Relaxed structures: P63/mmc AuSn(10-10) on P4/mmm MnGa(001)

2 cells of AuSn(10-10) on 6 of MnGa(001), with [0001] along [100]; the film is strained by −1.0% and −4.3% in the plane and +3.8% along its normal. The learned potential PET-MAD placed the film on the substrate, for up to three pairs of terminations. DFT then relaxed up to 6 Å on each side of the interface, with the rest of the substrate held and the rest of the film rigid, and the same atoms of each slab alone.

The strained slab of P63/mmc AuSn(10-10) alone (16 Au and 16 Sn atoms), relaxed in r2SCAN+rVV10:
32
Lattice="5.5319 0 0 0 8.2978 0 0 0 28" pbc="T T F"
Sn 3.858 2.193 7.037
Sn 3.857 6.342 7.037
Au 2.464 0.119 8.289
Au 5.252 0.118 8.292
Au 2.464 4.266 8.29
Au 5.253 4.269 8.291
Sn 1.093 2.192 9.543
Sn 1.094 6.341 9.543
Sn 3.857 0.102 10.773
Sn 3.858 4.251 10.774
Au 2.465 2.176 12.071
Au 5.25 2.175 12.072
Au 2.465 6.324 12.071
Au 5.251 6.324 12.072
Sn 1.091 0.1 13.43
Sn 1.091 4.249 13.43
Sn 3.857 2.172 14.561
Sn 3.857 6.321 14.561
Au 2.476 0.099 15.941
Au 5.243 0.099 15.942
Au 2.476 4.248 15.941
Au 5.243 4.247 15.942
Sn 1.093 2.174 17.263
Sn 1.093 6.323 17.263
Sn 3.859 0.104 18.47
Sn 3.859 4.253 18.47
Au 2.485 2.182 19.752
Au 5.231 2.178 19.752
Au 2.485 6.33 19.752
Au 5.231 6.327 19.752
Sn 1.09 0.106 21.047
Sn 1.09 4.255 21.047
